Relaxed structures from a DFT study of interstitial Li at the prismatic stacking fault on (11-20) in ZnO (P63mc)

They can include metastable forms and reference structures, such as a clean host or a free molecule. Learned potentials proposed many of the starting structures, and made any amorphous part.

A guest at one site (LiO120Zn120, charge +1), relaxed in r2SCAN:
241
Lattice="10.4233 0 0 0 11.2085 0 -2.6058 0 24.4823" pbc="T T T"
Zn 10.305 0.822 0.694
Zn 5.159 0.933 0.694
O 8.368 0.929 0.694
O 3.156 0.988 0.694
Li 1.366 2.797 0.694
O 0.64 4.572 0.694
O 5.767 4.678 0.694
Zn 7.745 4.675 0.694
Zn 2.677 4.815 0.694
Zn -0.01 6.484 0.694
O 8.435 6.516 0.694
O 3.237 6.632 0.694
Zn 5.223 6.578 0.694
O 0.606 10.238 0.694
Zn 7.76 10.25 0.694
Zn 2.584 10.291 0.694
O 5.788 10.281 0.694
O 0.643 1.91 2.23
O 5.77 1.864 2.319
Zn 7.748 1.865 2.32
O 3.157 3.72 2.275
Zn 5.161 3.739 2.319
O 8.368 3.739 2.316
O 0.608 7.438 2.303
Zn 2.583 7.511 2.339
O 5.832 7.481 2.321
Zn 7.811 7.467 2.316
Zn -0.022 9.306 2.32
Zn 5.194 9.344 2.327
O 8.428 9.338 2.304
O 3.213 9.373 2.316
Zn 2.681 1.802 2.441
Zn -0.118 3.785 2.409
O 8.445 0.947 3.908
Zn 0 0.951 3.895
Zn 2.588 4.671 3.933
O 5.793 4.666 3.925
O 3.215 6.537 3.921
Zn 5.195 6.546 3.94
O 8.429 6.536 3.931
O 0.611 10.285 3.908
O 5.845 10.264 3.936
Zn 7.824 10.276 3.934
O 3.247 0.898 4.01
Zn 5.232 0.915 3.974
O 0.609 4.679 3.954
Zn 7.765 4.684 3.959
Zn -0.02 6.55 3.955
Zn 2.586 10.247 3.967
O 0.62 1.866 5.519
O 3.223 3.739 5.54
O 8.437 3.745 5.544
O 0.628 7.482 5.549
O 5.838 7.464 5.549
O 8.449 9.348 5.545
Zn 2.594 1.878 5.606
O 5.851 1.87 5.561
Zn 7.829 1.872 5.554
Zn -0.011 3.734 5.581
Zn 5.202 3.73 5.567
Zn 2.606 7.464 5.565
Zn 7.815 7.482 5.56
O 3.238 9.328 5.562
Zn 5.218 9.332 5.565
Zn 0.001 9.351 5.554
Zn 0.009 0.925 7.16
O 3.248 0.938 7.185
Zn 5.224 0.923 7.182
O 8.459 0.943 7.16
O 0.637 4.668 7.17
Zn 2.613 4.681 7.174
O 5.846 4.662 7.165
Zn 7.821 4.684 7.175
Zn 0.006 6.534 7.173
O 3.244 6.541 7.168
Zn 5.22 6.528 7.176
O 8.455 6.548 7.162
O 0.644 10.273 7.158
Zn 2.619 10.281 7.18
O 5.852 10.267 7.167
Zn 7.827 10.287 7.171
O 0.655 1.862 8.767
Zn 2.63 1.879 8.815
O 5.871 1.862 8.783
Zn 7.846 1.878 8.799
Zn 0.024 3.729 8.805
O 3.262 3.744 8.777
Zn 5.238 3.727 8.804
O 8.473 3.746 8.776
O 0.657 7.468 8.776
Zn 2.632 7.481 8.803
O 5.87 7.464 8.778
Zn 7.845 7.484 8.8
Zn 0.028 9.335 8.796
O 3.265 9.346 8.783
Zn 5.241 9.331 8.804
O 8.476 9.351 8.775
Zn 0.051 0.969 10.376
O 3.295 0.993 10.392
Zn 5.265 0.969 10.388
O 8.505 0.994 10.384
O 0.687 4.614 10.386
Zn 2.657 4.638 10.384
O 5.898 4.613 10.387
Zn 7.867 4.638 10.383
Zn 0.051 6.575 10.383
O 3.293 6.597 10.387
Zn 5.263 6.574 10.385
O 8.504 6.598 10.385
O 0.688 10.219 10.381
Zn 2.658 10.24 10.387
O 5.9 10.217 10.388
Zn 7.87 10.241 10.383
O 0.689 0.996 12.243
O 3.295 4.612 12.25
O 8.507 4.613 12.249
O 0.69 6.6 12.248
O 8.508 10.217 12.249
Zn 2.659 0.967 12.261
O 5.903 0.993 12.253
Zn 7.873 0.968 12.259
Zn 0.053 4.64 12.258
Zn 5.265 4.639 12.259
Zn 2.66 6.573 12.259
O 5.901 6.599 12.251
Zn 7.871 6.574 12.258
Zn 0.055 10.243 12.254
O 3.296 10.216 12.252
Zn 5.266 10.242 12.261
Zn 0.034 1.88 13.834
Zn 5.247 1.879 13.843
Zn 2.64 3.727 13.84
Zn 7.851 3.728 13.839
Zn 0.034 7.484 13.839
Zn 5.247 7.483 13.842
Zn 2.641 9.33 13.842
Zn 7.853 9.334 13.842
O 3.272 1.862 13.858
O 8.482 1.861 13.86
O 0.665 3.746 13.857
O 5.876 3.746 13.859
O 3.271 7.464 13.859
O 8.482 7.466 13.858
O 0.665 9.35 13.854
O 5.878 9.35 13.861
O 0.652 0.94 15.461
Zn 2.628 0.923 15.466
O 5.864 0.943 15.474
Zn 7.839 0.926 15.472
Zn 0.021 4.682 15.467
O 3.257 4.664 15.47
Zn 5.232 4.683 15.469
O 8.469 4.666 15.468
O 0.651 6.546 15.468
Zn 2.627 6.529 15.468
O 5.863 6.547 15.472
Zn 7.838 6.531 15.469
Zn 0.021 10.285 15.464
O 3.259 10.268 15.47
Zn 5.234 10.286 15.471
O 8.469 10.27 15.473
Zn 0.014 1.872 17.063
O 3.252 1.867 17.083
Zn 5.23 1.873 17.082
O 8.46 1.868 17.096
O 0.643 3.738 17.086
Zn 2.622 3.732 17.076
O 5.855 3.741 17.089
Zn 7.831 3.735 17.073
Zn 0.016 7.475 17.076
O 3.251 7.47 17.087
Zn 5.229 7.478 17.08
O 8.462 7.474 17.088
O 0.646 9.34 17.08
Zn 2.624 9.336 17.077
O 5.858 9.345 17.091
Zn 7.835 9.341 17.083
O 0.639 0.931 18.684
Zn 2.618 0.932 18.686
O 5.851 0.937 18.711
Zn 7.826 0.935 18.705
O -1.971 4.674 18.7
Zn 0.007 4.671 18.692
O 3.238 4.668 18.706
Zn 5.215 4.675 18.693
O 0.636 6.534 18.702
Zn 2.614 6.536 18.692
O 5.846 6.541 18.708
Zn 7.823 6.544 18.694
O -1.965 10.279 18.711
Zn 0.013 10.271 18.686
O 3.244 10.274 18.704
Zn 5.221 10.277 18.697
Zn -0.012 1.875 20.264
O 3.244 1.873 20.311
Zn 5.222 1.869 20.317
O 0.616 3.736 20.332
Zn 2.595 3.733 20.305
O 5.83 3.742 20.328
Zn 7.805 3.737 20.289
O -1.979 7.485 20.322
Zn -0.001 7.461 20.306
O 3.232 7.467 20.323
Zn 5.209 7.479 20.311
O 0.631 9.325 20.309
Zn 2.611 9.335 20.307
O 5.842 9.345 20.327
Zn 7.817 9.354 20.316
O -1.987 1.869 20.351
O 0.641 0.897 21.86
Zn 2.626 0.916 21.897
O -1.997 4.681 21.917
Zn -0.019 4.67 21.937
O 3.187 4.667 21.946
Zn 5.159 4.683 21.912
O 0.609 6.536 21.949
Zn 2.589 6.547 21.931
O 5.822 6.535 21.94
Zn 7.797 6.552 21.915
Zn -0.02 10.246 21.903
O 3.239 10.266 21.936
Zn 5.217 10.275 21.936
O 5.839 0.946 21.963
Zn 7.817 0.952 21.975
O -1.995 10.287 21.962
Zn 0.074 1.802 23.429
Zn 7.699 3.785 23.462
Zn -0.023 7.511 23.531
Zn 2.588 9.345 23.544
O -1.964 1.911 23.641
O 3.164 1.864 23.552
Zn 5.142 1.865 23.551
O 0.551 3.719 23.596
Zn 2.554 3.739 23.551
O 5.762 3.739 23.556
O -1.998 7.439 23.568
O 3.226 7.481 23.55
Zn 5.205 7.467 23.555
O 5.822 9.338 23.567
Zn 7.796 9.307 23.55
O 0.607 9.372 23.555

A guest at one site (LiO120Zn120, charge +1), relaxed in r2SCAN:
241
Lattice="10.4233 0 0 0 11.2085 0 -2.6058 0 24.4823" pbc="T T T"
O 0.642 4.713 0.611
Zn -0.021 0.9 0.701
Zn 5.194 0.938 0.709
O 8.428 0.932 0.686
O 3.214 0.966 0.697
O 5.77 4.666 0.701
Zn 7.748 4.667 0.702
O 3.158 6.522 0.656
Zn 5.161 6.541 0.701
O 8.368 6.541 0.697
O 0.608 10.241 0.684
Zn 2.583 10.313 0.721
O 5.832 10.283 0.702
Zn 7.811 10.269 0.698
Zn 2.681 4.604 0.823
Zn 10.305 6.587 0.79
Zn 2.586 1.84 2.348
O 0.611 1.88 2.289
O 5.845 1.859 2.317
Zn 7.824 1.869 2.316
O 8.445 3.748 2.29
Zn -0.001 3.754 2.276
O 0.609 7.483 2.335
Zn 2.588 7.472 2.315
O 5.793 7.469 2.307
Zn 7.765 7.485 2.34
O 3.215 9.339 2.303
Zn 5.195 9.349 2.322
O 8.428 9.337 2.313
Zn -0.02 9.354 2.337
O 3.247 3.699 2.392
Zn 5.232 3.718 2.356
Zn 0 0.947 3.935
O 3.237 0.92 3.942
Zn 5.217 0.928 3.946
O 8.448 0.94 3.925
O 0.619 4.67 3.9
O 5.85 4.674 3.942
Zn 7.828 4.672 3.936
O 3.222 6.54 3.92
Zn 5.201 6.534 3.948
O 8.436 6.545 3.925
O 0.627 10.286 3.93
Zn 2.605 10.264 3.946
O 5.837 10.268 3.93
Zn 7.814 10.282 3.941
Zn 2.593 4.678 3.987
Zn -0.012 6.538 3.963
O 0.641 1.872 5.541
O 5.849 1.865 5.549
Zn 0.009 3.735 5.546
O 8.456 3.741 5.542
O 5.843 7.468 5.548
O 8.452 9.345 5.545
Zn 2.619 1.867 5.566
Zn 7.827 1.873 5.556
O 3.245 3.735 5.568
Zn 5.224 3.732 5.567
O 0.635 7.475 5.553
Zn 2.613 7.476 5.56
Zn 7.821 7.48 5.56
Zn 0.006 9.344 5.558
O 3.242 9.339 5.551
Zn 5.22 9.337 5.561
Zn 0.016 0.928 7.164
O 3.253 0.938 7.17
Zn 5.228 0.923 7.172
O 8.464 0.944 7.162
O 0.643 4.666 7.154
Zn 2.618 4.682 7.184
O 5.859 4.665 7.17
Zn 7.834 4.682 7.167
Zn 0.012 6.53 7.174
O 3.25 6.545 7.164
Zn 5.226 6.528 7.173
O 8.461 6.548 7.163
O 0.645 10.272 7.163
Zn 2.62 10.284 7.171
O 5.858 10.268 7.165
Zn 7.833 10.288 7.169
O 0.661 1.863 8.773
Zn 2.637 1.877 8.8
O 5.874 1.861 8.778
Zn 7.85 1.879 8.796
Zn 0.03 3.729 8.791
O 3.268 3.743 8.784
Zn 5.244 3.727 8.802
O 8.479 3.746 8.775
O 0.661 7.467 8.777
Zn 2.637 7.483 8.798
O 5.872 7.465 8.778
Zn 7.847 7.484 8.797
Zn 0.03 9.334 8.795
O 3.267 9.349 8.778
Zn 5.243 9.332 8.799
O 8.478 9.351 8.776
Zn 0.052 0.97 10.376
O 3.295 0.993 10.386
Zn 5.265 0.969 10.381
O 8.506 0.995 10.385
O 0.687 4.615 10.379
Zn 2.657 4.637 10.383
O 5.901 4.613 10.388
Zn 7.87 4.637 10.379
Zn 0.052 6.576 10.379
O 3.293 6.598 10.385
Zn 5.263 6.573 10.381
O 8.505 6.598 10.384
O 0.688 10.218 10.383
Zn 2.658 10.241 10.38
O 5.9 10.217 10.386
Zn 7.87 10.243 10.38
O 0.689 0.994 12.245
Zn 0.05 4.637 12.247
O 3.295 4.614 12.25
O 0.688 6.597 12.248
O 3.294 10.216 12.249
O 8.506 10.219 12.249
Zn 2.659 0.968 12.255
O 5.901 0.994 12.251
Zn 7.87 0.97 12.255
Zn 5.265 4.638 12.257
O 8.504 4.613 12.251
Zn 2.658 6.574 12.254
O 5.899 6.599 12.25
Zn 7.868 6.574 12.253
Zn 0.052 10.242 12.252
Zn 5.264 10.242 12.255
Zn 0.031 1.877 13.833
Zn 5.244 1.879 13.838
O 0.661 3.743 13.848
Zn 2.637 3.726 13.834
Zn 7.848 3.729 13.84
Zn 0.031 7.483 13.835
Zn 5.241 7.484 13.837
Zn 2.636 9.332 13.837
Zn 7.848 9.334 13.837
O 3.269 1.861 13.857
O 8.479 1.863 13.86
O 5.874 3.746 13.861
O 3.266 7.466 13.857
O 8.478 7.467 13.855
O 0.661 9.349 13.855
O 5.873 9.35 13.859
Zn 0.012 4.682 15.449
O 0.647 0.938 15.463
Zn 2.622 0.923 15.463
O 5.859 0.944 15.473
Zn 7.834 0.928 15.468
O 3.253 4.665 15.465
Zn 5.228 4.682 15.468
O 8.46 4.665 15.479
O 0.644 6.545 15.469
Zn 2.62 6.527 15.462
O 5.855 6.547 15.472
Zn 7.83 6.531 15.459
Zn 0.015 10.284 15.462
O 3.252 10.268 15.47
Zn 5.228 10.288 15.466
O 8.463 10.272 15.47
Zn 0.013 1.867 17.068
O 3.244 1.865 17.085
Zn 5.221 1.873 17.078
O 8.458 1.871 17.092
O 0.639 3.735 17.065
Zn 2.618 3.732 17.067
O 5.851 3.741 17.092
Zn 7.826 3.735 17.087
Zn 0.007 7.475 17.073
O 3.238 7.468 17.086
Zn 5.215 7.48 17.074
O 8.452 7.475 17.08
O 0.636 9.339 17.082
Zn 2.614 9.337 17.073
O 5.847 9.345 17.089
Zn 7.823 9.344 17.075
Zn -0.012 4.678 18.646
O 0.632 0.92 18.691
Zn 2.611 0.928 18.688
O 5.842 0.939 18.709
Zn 7.818 0.947 18.698
O -1.987 4.67 18.733
O 3.244 4.674 18.692
Zn 5.222 4.672 18.699
O 0.616 6.539 18.713
Zn 2.596 6.534 18.686
O 5.831 6.545 18.709
Zn 7.805 6.538 18.67
O -1.979 10.286 18.703
Zn -0.001 10.264 18.687
O 3.232 10.268 18.704
Zn 5.209 10.282 18.693
O 0.641 3.699 20.241
Zn -0.02 1.84 20.285
O -1.995 1.88 20.344
O 3.239 1.859 20.317
Zn 5.218 1.869 20.318
Zn 2.626 3.718 20.279
O 5.839 3.748 20.345
O -1.997 7.482 20.298
Zn -0.018 7.472 20.319
O 3.187 7.469 20.327
Zn 5.159 7.485 20.294
O 0.609 9.339 20.331
Zn 2.589 9.348 20.312
O 5.823 9.337 20.321
Zn 7.798 9.353 20.296
Zn 7.817 3.754 20.357
Zn 0.075 4.604 21.811
Zn 7.7 6.587 21.843
Zn 2.588 0.938 21.925
O 5.822 0.932 21.948
Zn 7.796 0.9 21.932
O 0.608 0.966 21.936
O 3.164 4.666 21.933
Zn 5.142 4.667 21.932
Zn 2.555 6.541 21.933
O 5.763 6.541 21.937
O -1.998 10.24 21.949
Zn -0.023 10.313 21.913
O 3.226 10.283 21.932
Zn 5.205 10.269 21.936
O -1.963 4.713 22.022
O 0.552 6.522 21.977
O -2 1.832 23.558
Zn 5.155 1.843 23.558
Zn -0.021 1.885 23.558
O 3.182 1.874 23.558
Zn 7.699 3.623 23.558
Zn 2.554 3.735 23.558
O 5.763 3.731 23.558
O 0.55 3.79 23.558
Li -1.241 5.599 23.558
O -1.966 7.374 23.558
O 3.162 7.48 23.558
Zn 5.14 7.477 23.558
Zn 0.071 7.617 23.558
O 5.83 9.319 23.558
Zn 7.808 9.286 23.558
O 0.632 9.434 23.558
Zn 2.617 9.38 23.558

A guest at one site (LiO120Zn120, charge +1), relaxed in r2SCAN:
241
Lattice="10.4233 0 0 0 11.2085 0 -2.6058 0 24.4823" pbc="T T T"
Zn 0.016 0.934 0.684
O 3.251 0.932 0.695
Zn 5.229 0.93 0.689
O 8.462 0.928 0.698
O 0.643 4.671 0.697
Zn 2.622 4.67 0.685
O 5.855 4.667 0.7
Zn 7.832 4.666 0.686
Zn 0.014 6.537 0.674
O 3.253 6.535 0.693
Zn 5.231 6.536 0.693
O 8.46 6.535 0.709
O 0.647 10.277 0.689
Zn 2.624 10.274 0.686
O 5.858 10.271 0.701
Zn 7.836 10.269 0.693
O 0.638 1.872 2.31
Zn 2.616 1.868 2.3
O 5.849 1.865 2.317
Zn 7.826 1.86 2.303
Zn 0.009 3.736 2.302
O 3.24 3.737 2.315
Zn 5.218 3.731 2.303
O 8.454 3.73 2.313
O 0.642 7.475 2.296
Zn 2.621 7.472 2.296
O 5.854 7.469 2.323
Zn 7.829 7.468 2.32
Zn 0.015 9.343 2.294
O 3.246 9.339 2.313
Zn 5.224 9.336 2.306
O 8.461 9.333 2.322
Zn 0.002 0.944 3.913
O 3.235 0.939 3.93
Zn 5.213 0.924 3.919
O 8.448 0.92 3.932
O 0.62 4.669 3.941
Zn 2.6 4.674 3.914
O 5.835 4.662 3.938
Zn 7.81 4.669 3.904
Zn -0.008 6.531 3.877
O 3.249 6.534 3.921
Zn 5.228 6.535 3.929
O 0.635 10.287 3.918
Zn 2.615 10.279 3.915
O 5.847 10.267 3.938
Zn 7.822 10.258 3.928
O 8.441 6.537 3.968
Zn 2.595 1.865 5.536
O 5.827 1.867 5.549
Zn 7.801 1.859 5.523
Zn -0.015 3.736 5.548
Zn 5.168 3.721 5.524
O 8.429 3.73 5.537
O 0.646 7.503 5.477
Zn 2.631 7.491 5.508
O 3.245 9.35 5.544
Zn 5.223 9.331 5.545
Zn -0.013 9.363 5.511
O 0.615 1.871 5.555
O 3.195 3.743 5.556
Zn 7.827 7.449 5.599
O 5.848 7.454 5.578
O 8.435 9.325 5.574
Zn 0.074 6.588 7.041
Zn -0.018 0.895 7.131
Zn 7.712 4.635 7.085
Zn 2.597 10.282 7.146
O 3.231 0.936 7.157
Zn 5.207 0.925 7.156
O 8.433 0.967 7.171
O 0.56 4.676 7.206
Zn 2.558 4.677 7.156
O 5.773 4.656 7.169
O 3.177 6.547 7.161
Zn 5.154 6.529 7.163
O 0.618 10.247 7.154
O 5.827 10.266 7.175
Zn 7.798 10.31 7.154
O 8.474 6.497 7.268
O 0.646 1.763 8.784
Zn 2.631 1.834 8.794
O 5.845 1.876 8.777
Zn 7.821 1.915 8.785
Zn 0.093 3.585 8.807
O 3.167 3.738 8.785
Zn 5.141 3.715 8.788
O 8.475 3.829 8.795
Li 9.216 5.604 8.842
O 0.576 7.437 8.773
Zn 2.578 7.486 8.788
O 5.787 7.465 8.788
Zn 7.725 7.586 8.828
Zn -0.009 9.338 8.779
O 3.204 9.347 8.778
Zn 5.175 9.354 8.798
O 8.437 9.389 8.785
O 0.575 4.686 10.334
O 8.507 6.555 10.32
Zn 0.004 0.914 10.403
O 3.266 0.977 10.394
Zn 5.236 0.976 10.385
O 8.463 1.044 10.39
O 5.796 4.583 10.392
Zn 2.567 4.656 10.381
O 3.212 6.607 10.393
Zn 5.183 6.565 10.391
O 0.641 10.163 10.404
Zn 2.615 10.227 10.398
O 5.859 10.219 10.384
Zn 7.822 10.287 10.387
Zn 7.72 4.484 10.488
Zn 0.103 6.756 10.514
O 5.867 1 12.25
Zn 0.01 4.632 12.239
O 3.221 4.605 12.241
O 5.868 6.589 12.233
Zn 7.84 6.558 12.222
O 8.474 10.229 12.243
O 0.66 0.98 12.253
Zn 2.632 0.957 12.271
Zn 7.834 0.976 12.278
Zn 5.186 4.637 12.286
O 8.458 4.596 12.261
O 0.67 6.596 12.314
Zn 2.65 6.568 12.298
Zn 0.02 10.232 12.29
O 3.26 10.204 12.256
Zn 5.229 10.247 12.265
O 0.622 3.748 13.836
Zn 5.239 7.483 13.849
O 8.446 7.455 13.822
Zn 7.827 9.333 13.843
Zn 0.009 1.873 13.852
O 3.24 1.859 13.859
Zn 5.216 1.874 13.857
O 8.457 1.862 13.867
Zn 2.597 3.719 13.859
O 5.84 3.747 13.858
Zn 7.815 3.721 13.881
Zn -0.005 7.491 13.905
O 3.262 7.464 13.875
O 0.642 9.344 13.876
Zn 2.62 9.328 13.865
O 5.854 9.351 13.853
O 0.637 0.944 15.47
Zn 2.613 0.922 15.488
O 5.848 0.94 15.47
Zn 7.823 0.917 15.488
Zn 0.006 4.674 15.48
O 3.236 4.658 15.466
Zn 5.212 4.681 15.49
O 8.453 4.667 15.474
O 0.638 6.538 15.488
Zn 2.615 6.526 15.496
O 5.849 6.543 15.467
Zn 7.823 6.531 15.471
Zn 0.007 10.29 15.497
O 3.244 10.267 15.476
Zn 5.22 10.282 15.483
O 8.455 10.261 15.463
Zn 0.013 1.87 17.098
O 3.248 1.864 17.09
Zn 5.226 1.869 17.097
O 8.458 1.864 17.087
O 0.641 3.737 17.083
Zn 2.619 3.73 17.098
O 5.853 3.737 17.087
Zn 7.831 3.732 17.099
Zn 0.013 7.475 17.11
O 3.25 7.469 17.094
Zn 5.228 7.474 17.095
O 8.459 7.468 17.077
O 0.643 9.341 17.093
Zn 2.622 9.336 17.101
O 5.854 9.341 17.087
Zn 7.831 9.336 17.093
O 0.647 0.933 18.706
Zn 2.625 0.931 18.714
O 5.858 0.932 18.707
Zn 7.836 0.931 18.712
O -1.959 4.669 18.706
Zn 0.019 4.668 18.71
O 3.252 4.667 18.706
Zn 5.23 4.67 18.713
O 0.648 6.535 18.712
Zn 2.626 6.535 18.718
O 5.859 6.537 18.706
Zn 7.836 6.536 18.705
O -1.959 10.272 18.703
Zn 0.019 10.275 18.716
O 3.253 10.273 18.71
Zn 5.231 10.273 18.712
O -1.956 1.868 20.323
Zn 0.022 1.867 20.327
O 3.256 1.867 20.326
Zn 5.233 1.866 20.327
O 0.65 3.734 20.323
Zn 2.628 3.734 20.327
O 5.861 3.734 20.325
Zn 7.839 3.735 20.325
O -1.957 7.471 20.318
Zn 0.021 7.471 20.33
O 3.257 7.471 20.329
Zn 5.235 7.47 20.328
O 0.65 9.338 20.326
Zn 2.628 9.338 20.33
O 5.861 9.338 20.326
Zn 7.839 9.339 20.323
O 0.651 0.932 21.942
Zn 2.629 0.932 21.942
O 5.862 0.93 21.944
Zn 7.84 0.933 21.939
O -1.956 4.67 21.942
Zn 0.023 4.668 21.939
O 3.256 4.669 21.944
Zn 5.234 4.668 21.941
O 0.651 6.535 21.943
Zn 2.629 6.536 21.945
O 5.861 6.535 21.947
Zn 7.839 6.537 21.934
O -1.955 10.275 21.939
Zn 0.023 10.273 21.942
O 3.257 10.273 21.946
Zn 5.235 10.271 21.943
O -1.957 1.869 23.559
Zn 0.021 1.866 23.554
O 3.255 1.867 23.563
Zn 5.232 1.864 23.556
O 0.648 3.733 23.56
Zn 2.626 3.734 23.556
O 5.86 3.732 23.561
Zn 7.838 3.735 23.554
O -1.957 7.473 23.552
Zn 0.022 7.471 23.554
O 3.256 7.47 23.566
Zn 5.233 7.468 23.562
O 0.65 9.338 23.56
Zn 2.628 9.338 23.558
O 5.86 9.336 23.564
Zn 7.838 9.34 23.551

A guest at one site (LiO120Zn120, charge +1), relaxed in r2SCAN:
241
Lattice="10.4233 0 0 0 11.2085 0 -2.6058 0 24.4823" pbc="T T T"
Zn 0.009 0.937 0.689
O 3.245 0.93 0.668
Zn 5.224 0.934 0.67
O 8.457 0.936 0.696
O 0.635 4.677 0.684
Zn 2.613 4.671 0.676
O 5.843 4.67 0.69
Zn 7.82 4.675 0.677
Zn 0.006 6.546 0.679
O 3.242 6.534 0.687
Zn 5.22 6.539 0.677
O 8.452 6.541 0.694
O 0.641 10.281 0.696
Zn 2.619 10.271 0.671
O 5.849 10.276 0.69
Zn 7.827 10.277 0.682
Zn 2.594 1.876 2.247
O 0.62 1.87 2.335
O 5.851 1.874 2.295
Zn 7.829 1.87 2.301
Zn -0.012 3.738 2.273
O 3.223 3.737 2.316
Zn 5.202 3.734 2.289
O 8.437 3.743 2.313
O 0.628 7.486 2.308
Zn 2.605 7.462 2.29
O 5.838 7.468 2.308
Zn 7.815 7.48 2.296
O 3.238 9.326 2.295
Zn 5.217 9.336 2.292
O 8.449 9.346 2.313
Zn 0.001 9.355 2.301
O 3.249 0.898 3.841
Zn 5.235 0.916 3.88
O 8.446 0.948 3.947
O 0.611 4.681 3.901
Zn 2.589 4.673 3.921
O 5.794 4.668 3.93
Zn 7.766 4.685 3.897
O 3.216 6.539 3.935
Zn 5.196 6.547 3.916
O 8.43 6.537 3.925
Zn -0.018 6.552 3.9
Zn 2.587 10.247 3.889
O 0.612 10.286 3.948
O 5.847 10.265 3.921
Zn 7.826 10.277 3.922
Zn 0.001 0.952 3.958
Zn 2.685 1.806 5.408
Zn -0.116 3.784 5.445
O 5.772 1.863 5.536
Zn 7.75 1.869 5.535
Zn 5.162 3.738 5.536
O 8.37 3.743 5.541
Zn 2.586 7.516 5.516
O 5.835 7.48 5.537
Zn 7.813 7.471 5.54
Zn -0.018 9.304 5.536
Zn 5.197 9.344 5.529
O 3.216 9.378 5.542
O 0.645 1.909 5.624
O 3.158 3.724 5.581
O 0.61 7.436 5.555
O 8.431 9.342 5.554
Zn -0.113 0.811 7.153
Zn 5.162 0.926 7.157
O 8.376 0.937 7.159
O 3.16 0.999 7.158
Li 1.368 2.796 7.154
O 0.642 4.565 7.161
O 5.772 4.674 7.159
Zn 7.747 4.686 7.157
Zn 2.673 4.827 7.155
Zn -0.008 6.475 7.16
O 8.44 6.525 7.161
O 3.241 6.642 7.161
Zn 5.224 6.571 7.159
O 0.613 10.231 7.161
Zn 2.588 10.304 7.16
O 5.793 10.276 7.162
Zn 7.764 10.261 7.159
O 0.654 1.9 8.694
O 3.173 3.734 8.736
O 5.796 1.862 8.774
Zn 7.771 1.87 8.797
Zn 5.173 3.734 8.791
O 8.381 3.749 8.778
O 0.623 7.431 8.768
Zn 2.596 7.522 8.816
O 5.847 7.475 8.784
Zn 7.824 7.476 8.792
Zn -0.005 9.301 8.799
Zn 5.209 9.34 8.806
O 8.445 9.348 8.768
O 3.231 9.382 8.78
Zn 2.685 1.821 8.908
Zn -0.109 3.772 8.888
Zn 0.039 0.98 10.339
O 3.303 0.966 10.449
Zn 5.277 0.965 10.409
O 8.494 1.001 10.362
O 0.65 4.615 10.407
Zn 2.619 4.64 10.375
O 5.827 4.61 10.377
Zn 7.79 4.647 10.4
Zn 0.011 6.586 10.401
O 3.252 6.597 10.376
Zn 5.224 6.584 10.386
O 8.466 6.593 10.383
O 0.662 10.232 10.359
Zn 2.634 10.215 10.417
O 5.882 10.213 10.39
Zn 7.852 10.233 10.383
O 0.666 1.013 12.214
O 3.256 4.605 12.235
O 8.469 4.612 12.245
O 0.66 6.609 12.25
O 5.869 6.598 12.243
O 8.493 10.218 12.239
Zn 2.631 0.942 12.31
O 5.901 0.988 12.261
Zn 7.871 0.968 12.256
Zn 5.225 4.643 12.269
Zn 0.013 4.655 12.287
Zn 2.631 6.566 12.265
Zn 7.84 6.577 12.268
O 3.275 10.197 12.266
Zn 5.249 10.238 12.271
Zn 0.038 10.259 12.251
Zn 0.024 1.882 13.837
Zn 2.624 3.726 13.849
Zn 7.841 9.338 13.845
O 0.648 9.362 13.844
O 3.262 1.862 13.87
Zn 5.238 1.878 13.854
O 8.473 1.863 13.851
O 0.648 3.749 13.858
O 5.856 3.748 13.853
Zn 7.831 3.726 13.852
Zn 0.016 7.495 13.854
O 3.255 7.454 13.856
Zn 5.231 7.481 13.852
O 8.465 7.468 13.854
Zn 2.623 9.317 13.868
O 5.866 9.346 13.86
O 0.648 0.946 15.455
Zn 2.623 0.922 15.491
O 5.861 0.941 15.47
Zn 7.836 0.927 15.475
Zn 0.013 4.685 15.482
O 3.25 4.662 15.465
Zn 5.225 4.682 15.481
O 8.461 4.666 15.465
Zn 2.619 6.524 15.483
O 5.856 6.545 15.467
Zn 7.831 6.531 15.479
O 0.643 6.55 15.464
Zn 0.016 10.29 15.475
O 3.254 10.267 15.472
Zn 5.23 10.286 15.481
O 8.464 10.27 15.464
Zn 0.021 1.873 17.081
O 3.256 1.868 17.089
Zn 5.234 1.872 17.092
O 8.467 1.868 17.082
O 0.649 3.74 17.083
Zn 2.626 3.734 17.089
O 5.86 3.74 17.084
Zn 7.838 3.735 17.088
Zn 0.019 7.479 17.089
O 3.254 7.47 17.084
Zn 5.232 7.477 17.09
O 8.465 7.473 17.083
O 0.649 9.346 17.078
Zn 2.627 9.336 17.094
O 5.861 9.343 17.086
Zn 7.838 9.34 17.087
O 0.65 0.936 18.694
Zn 2.628 0.933 18.706
O 5.863 0.935 18.704
Zn 7.841 0.935 18.703
O -1.956 4.673 18.701
Zn 0.022 4.674 18.703
O 3.256 4.672 18.701
Zn 5.234 4.673 18.704
O 0.65 6.541 18.7
Zn 2.628 6.538 18.705
O 5.862 6.54 18.703
Zn 7.839 6.54 18.703
O -1.955 10.276 18.701
Zn 0.022 10.277 18.7
O 3.257 10.275 18.704
Zn 5.235 10.277 18.706
O -1.956 1.871 20.321
Zn 0.021 1.87 20.309
O 3.257 1.871 20.319
Zn 5.235 1.87 20.32
O 0.65 3.737 20.318
Zn 2.628 3.737 20.317
O 5.862 3.737 20.321
Zn 7.839 3.738 20.316
O -1.956 7.476 20.32
Zn 0.022 7.474 20.316
O 3.256 7.474 20.32
Zn 5.234 7.475 20.319
O 0.65 9.341 20.315
Zn 2.628 9.341 20.319
O 5.863 9.341 20.322
Zn 7.84 9.343 20.318
O 0.648 0.933 21.927
Zn 2.626 0.934 21.929
O 5.86 0.935 21.94
Zn 7.837 0.937 21.935
O -1.958 4.674 21.935
Zn 0.02 4.672 21.93
O 3.253 4.673 21.937
Zn 5.231 4.673 21.932
O 0.648 6.538 21.935
Zn 2.626 6.54 21.931
O 5.859 6.539 21.939
Zn 7.837 6.542 21.932
O -1.958 10.279 21.94
Zn 0.02 10.274 21.927
O 3.255 10.277 21.937
Zn 5.233 10.276 21.934
Zn 0.013 1.869 23.529
Zn 5.228 1.87 23.549
Zn 2.62 3.737 23.543
Zn 7.83 3.739 23.54
Zn 0.015 7.472 23.543
Zn 5.228 7.476 23.547
O 0.645 9.338 23.548
Zn 2.622 9.341 23.545
Zn 7.834 9.346 23.55
O -1.965 1.872 23.563
O 3.251 1.871 23.55
O 0.642 3.735 23.554
O 5.853 3.738 23.557
O -1.963 7.478 23.556
O 3.25 7.474 23.555
O 5.856 9.343 23.559
